Relaxed surfaces of Mg2Al7 (P-31m)

Miller indices refer to the conventional cell with roughly a = 5.0 Å, c = 7.1 Å. A slab's termination, or an adsorbate's site, needn't be the most stable one. Unless it was free, the lattice is the bulk crystal's, which may come from another functional.

A (0001) slab (14 Al and 4 Mg atoms), relaxed in PBEsol with the first 6 atoms held:
18
Lattice="5.0466 0 0 -2.5233 4.3704 0 0 0 26.1381" pbc="T T F"
Al 0 0 11.858
Mg 2.523 1.457 11.858
Mg 0 2.914 11.858
Al 1.661 0 14.28
Al -0.83 1.438 14.28
Al 1.693 2.932 14.28
Al 1.684 0 7.125
Al -0.842 1.458 7.125
Al 1.681 2.912 7.125
Al 3.385 0 9.438
Al 0.831 1.439 9.438
Al -1.692 2.931 9.438
Al 3.367 0 16.594
Al 0.84 1.454 16.594
Al -1.684 2.916 16.594
Al 0 0 18.883
Mg 2.523 1.457 19.112
Mg 0 2.914 19.112

A (2-1-11) slab (35 Al and 10 Mg atoms), relaxed in PBEsol:
45
Lattice="8.7271 0 0 4.3497 7.5658 0 0 0 23.886" pbc="T T F"
Mg 7.257 2.472 6.906
Mg 5.76 5.059 6.906
Al 0.061 0.035 7.166
Al 8.694 5.03 7.24
Al 2.898 0.013 7.273
Al 1.456 2.506 7.273
Al 4.277 2.474 7.275
Al 11.497 5.004 7.262
Al 10.068 7.473 7.262
Mg 7.269 0.857 9.523
Al 5.849 3.384 9.519
Mg 4.365 5.875 9.523
Al 4.305 0.816 9.597
Al 1.471 0.851 9.578
Al 2.853 3.325 9.597
Al 8.717 3.385 9.575
Al 7.279 5.87 9.575
Al 10.116 5.853 9.63
Mg 5.808 1.679 11.943
Mg 4.35 4.199 11.943
Al 7.291 4.218 11.921
Al 10.13 4.192 11.935
Al 8.683 6.693 11.935
Al 11.618 6.722 11.943
Al 2.868 1.659 11.965
Al 8.756 1.685 11.951
Al 5.825 6.751 11.951
Al 0.042 0.024 14.256
Al 2.879 0.008 14.311
Al 1.442 2.492 14.311
Al 7.306 2.552 14.289
Al 8.688 5.027 14.308
Al 5.854 5.061 14.289
Mg 5.793 0.003 14.363
Al 4.309 2.493 14.367
Mg 2.89 5.021 14.363
Al 1.464 0.847 16.647
Al 7.389 0.874 16.624
Al 5.882 3.403 16.611
Al 8.702 3.371 16.613
Al 7.26 5.864 16.613
Al 4.44 5.97 16.624
Al 10.097 5.842 16.72
Mg 4.398 0.818 16.98
Mg 2.901 3.405 16.98

A (10-10) slab (21 Al and 6 Mg atoms), relaxed in PBEsol:
27
Lattice="5.0466 0 0 0 7.12 0 0 0 25.9745" pbc="T T F"
Mg 0 0 6.971
Al 1.702 2.406 7.329
Al 3.344 4.714 7.329
Al 2.523 0 8.537
Al 4.201 2.4 8.603
Al 0.845 4.72 8.603
Mg 0 0 10.01
Al 1.693 2.423 10.101
Al 3.353 4.698 10.101
Mg 2.523 0 11.523
Al 4.23 2.405 11.528
Al 0.816 4.715 11.528
Al 0 0 12.987
Al 1.648 2.424 12.987
Al 3.398 4.696 12.987
Al 4.23 2.405 14.446
Al 0.816 4.715 14.446
Mg 2.523 0 14.452
Al 1.693 2.423 15.874
Al 3.353 4.698 15.874
Mg 0 0 15.964
Al 2.523 0 17.437
Al 4.201 2.4 17.372
Al 0.845 4.72 17.372
Al 1.702 2.406 18.646
Al 3.344 4.714 18.646
Mg 0 0 19.004

A (2-1-12) slab (70 Al and 20 Mg atoms), relaxed in PBEsol:
90
Lattice="8.7409 0 0 0 17.4542 0 0 0 24.6131" pbc="T T F"
Mg 1.485 1.238 6.896
Mg 7.256 1.238 6.896
Al 4.37 1.098 7.213
Al 0 16.432 7.942
Al 0 7.862 8.038
Al 2.9 16.396 8.006
Al 5.841 16.396 8.006
Al 2.895 7.867 8.065
Al 5.846 7.867 8.065
Al 1.416 5.516 8.571
Al 4.37 5.533 8.642
Al 7.325 5.516 8.571
Al 1.417 14.145 8.577
Al 4.37 14.122 8.615
Al 7.324 14.145 8.577
Mg 2.874 11.59 8.889
Mg 5.867 11.59 8.889
Al 0 2.894 9.017
Mg 2.902 2.971 8.958
Mg 5.839 2.971 8.958
Al 0 11.647 9.22
Al 1.435 0.51 9.918
Al 4.37 0.481 9.941
Al 7.306 0.51 9.918
Al 1.431 9.298 9.978
Al 4.37 9.293 9.956
Al 7.31 9.298 9.978
Al 2.916 6.882 10.649
Al 5.825 6.882 10.649
Al 2.912 15.602 10.644
Al 5.828 15.602 10.644
Al 0 6.881 10.671
Al 0 15.605 10.661
Mg 1.457 4.358 11.22
Al 4.37 4.366 11.243
Mg 7.284 4.358 11.22
Mg 1.478 13.113 11.248
Al 4.37 13.126 11.229
Mg 7.263 13.113 11.248
Al 0 1.908 11.902
Al 2.925 1.931 11.915
Al 5.816 1.931 11.915
Al 2.936 10.685 11.947
Al 5.805 10.685 11.947
Al 0 10.659 11.979
Al 4.37 8.281 12.634
Al 1.434 8.256 12.666
Al 7.307 8.256 12.666
Al 1.445 17.01 12.698
Al 4.37 17.033 12.711
Al 7.296 17.01 12.698
Al 0 5.815 13.384
Mg 2.893 5.828 13.365
Mg 5.848 5.828 13.365
Al 0 14.575 13.37
Mg 2.913 14.583 13.393
Mg 5.828 14.583 13.393
Al 4.37 12.06 13.942
Al 1.458 3.339 13.969
Al 4.37 3.335 13.952
Al 7.283 3.339 13.969
Al 1.455 12.059 13.964
Al 7.286 12.059 13.964
Al 2.94 9.643 14.635
Al 5.801 9.643 14.635
Al 0 1.006 14.672
Al 2.936 0.977 14.695
Al 5.805 0.977 14.695
Al 0 9.648 14.657
Al 4.37 7.294 15.393
Al 4.37 16.047 15.596
Mg 1.496 7.351 15.724
Mg 7.245 7.351 15.724
Mg 1.469 15.97 15.655
Mg 7.272 15.97 15.655
Al 0 4.819 15.998
Al 2.954 4.796 16.036
Al 5.787 4.796 16.036
Al 0 13.408 15.971
Al 2.954 13.425 16.042
Al 5.787 13.425 16.042
Al 1.475 11.074 16.548
Al 7.266 11.074 16.548
Al 1.47 2.545 16.607
Al 7.271 2.545 16.607
Al 4.37 11.079 16.575
Al 4.37 2.509 16.671
Al 0 0.388 17.401
Mg 2.885 0.249 17.718
Mg 5.856 0.249 17.718
